Relaxed surfaces of Ti3P (Cmcm)

Miller indices refer to the conventional cell with roughly a = 3.2 Å, b = 9.6 Å, c = 7.8 Å. A slab's termination, or an adsorbate's site, needn't be the most stable one. Unless it was free, the lattice is the bulk crystal's, which may come from another functional.

A (130) slab (10 P and 30 Ti atoms), relaxed in PBEsol:
40
Lattice="6.8708 0 0 0 7.6484 0 0 0 25.2263" pbc="T T F"
P 4.846 1.912 7.333
Ti 2.851 0.445 7.813
Ti 2.851 3.38 7.813
Ti 0.431 1.912 7.947
Ti 5.628 4.171 8.178
Ti 5.628 7.302 8.178
P 3.709 5.736 8.493
Ti 1.137 5.736 8.605
P 2.369 1.912 9.686
Ti 4.91 1.912 9.888
Ti 0.515 0.327 10.151
Ti 0.515 3.497 10.151
Ti 3.208 4.186 10.444
Ti 3.208 7.286 10.444
Ti 5.684 5.736 10.687
P 1.379 5.736 11.051
P 6.821 1.912 11.973
Ti 2.515 1.912 12.22
Ti 4.968 0.328 12.391
Ti 4.968 3.496 12.391
Ti 0.782 4.152 12.835
Ti 0.782 7.32 12.835
Ti 3.235 5.736 13.007
P 5.799 5.736 13.254
P 4.371 1.912 14.176
Ti 0.066 1.912 14.54
Ti 2.542 0.362 14.782
Ti 2.542 3.462 14.782
Ti 5.235 4.151 15.076
Ti 5.235 7.321 15.076
Ti 0.84 5.736 15.339
P 3.381 5.736 15.54
Ti 4.612 1.912 16.621
P 2.04 1.912 16.733
Ti 0.122 0.347 17.048
Ti 0.122 3.478 17.048
Ti 5.319 5.736 17.279
Ti 2.899 4.269 17.414
Ti 2.899 7.204 17.414
P 0.904 5.736 17.893

A (001) slab (4 P and 12 Ti atoms), relaxed in PBEsol with the first 5 atoms held:
16
Lattice="3.3259 0 0 1.6629 4.7245 0 0 0 28.4038" pbc="T T F"
Ti 3.326 1.298 11.812
P 1.663 2.2 13.405
Ti 3.326 4.164 13.405
Ti 3.326 1.298 14.998
Ti 1.663 3.427 15.637
Ti 3.326 1.329 7.4
Ti 1.663 3.438 8.017
Ti 1.663 0.572 9.54
P 3.326 2.525 9.581
Ti 1.663 3.421 11.162
Ti 1.663 0.581 17.243
P 3.326 2.517 17.231
Ti 1.663 3.473 18.793
Ti 3.326 1.36 19.504
Ti 3.326 4.089 20.88
P 1.663 2.26 21.068

A (131) slab (10 P and 30 Ti atoms), relaxed in PBEsol:
40
Lattice="6.8708 0 0 2.4148 7.9829 0 0 0 25.0869" pbc="T T F"
Ti 5.568 2.333 7.486
P 4.876 7.665 8.027
Ti 2.827 6.206 8.06
Ti 7.98 3.726 8.163
P 3.707 3.825 8.152
Ti 5.66 5.309 8.189
Ti 7.321 7.67 8.607
Ti 0.546 1.065 8.926
Ti 3.155 1.704 9.374
Ti 5.672 3.1 10.138
Ti 7.403 5.429 10.279
P 2.381 7.073 10.28
Ti 3.171 4.683 10.432
P 1.355 2.997 10.477
Ti 4.933 6.979 10.505
Ti 4.945 0.458 11.166
Ti 0.788 0.972 11.719
Ti 3.239 2.439 12.368
Ti 4.977 4.751 12.432
P 6.813 6.407 12.477
P 5.808 2.353 12.61
Ti 7.644 4.008 12.655
Ti 2.511 6.321 12.719
Ti 4.962 7.788 13.368
Ti 5.261 0.319 13.921
Ti 0.817 1.781 14.582
P 4.395 5.762 14.61
Ti 2.579 4.076 14.655
P 3.369 1.687 14.807
Ti 5.218 3.331 14.808
Ti 6.949 5.66 14.948
Ti 2.595 7.055 15.713
Ti 5.204 7.694 16.161
Ti 5.3 1.09 16.48
Ti 6.961 3.45 16.898
P 2.043 4.934 16.935
Ti 4.641 5.033 16.924
Ti 2.923 2.553 17.027
P 0.874 1.094 17.06
Ti 7.053 6.427 17.601

A (112) slab (10 P and 30 Ti atoms), relaxed in PBEsol:
40
Lattice="5.0086 0 0 2.2085 9.8927 0 0 0 25.5314" pbc="T T F"
P 2.433 3.949 7.307
Ti 3.763 6.003 7.38
Ti 2.677 1.546 7.795
Ti 0.186 0.501 7.998
Ti 5.086 8.514 8.011
Ti 4.98 3.359 8.135
Ti 6.226 5.887 8.444
P 2.659 7.954 8.395
P 1.266 1.926 9.781
Ti 2.681 3.945 9.786
Ti 3.945 6.519 10.155
Ti 3.778 9.418 10.219
Ti 3.873 1.328 10.441
Ti 6.246 8.334 10.46
Ti 5.138 3.907 10.899
P 1.542 5.934 10.903
Ti 1.574 1.954 12.243
P 2.362 9.816 12.19
Ti 2.828 4.531 12.616
Ti 2.679 7.404 12.649
Ti 5.13 6.356 12.883
Ti 4.981 9.229 12.916
Ti 4.027 1.913 13.289
P 5.446 3.944 13.342
P 6.266 7.826 14.628
Ti 2.671 9.853 14.632
Ti 1.727 2.539 15.09
Ti 1.563 5.426 15.072
Ti 4.03 4.342 15.312
Ti 3.864 7.241 15.377
Ti 5.128 9.815 15.745
P 4.334 1.941 15.75
P 5.15 5.806 17.137
Ti 6.591 7.873 17.087
Ti 0.621 0.509 17.396
Ti 5.414 3.367 17.533
Ti 2.722 5.246 17.52
Ti 2.924 2.321 17.737
Ti 4.045 7.757 18.152
P 5.376 9.811 18.224
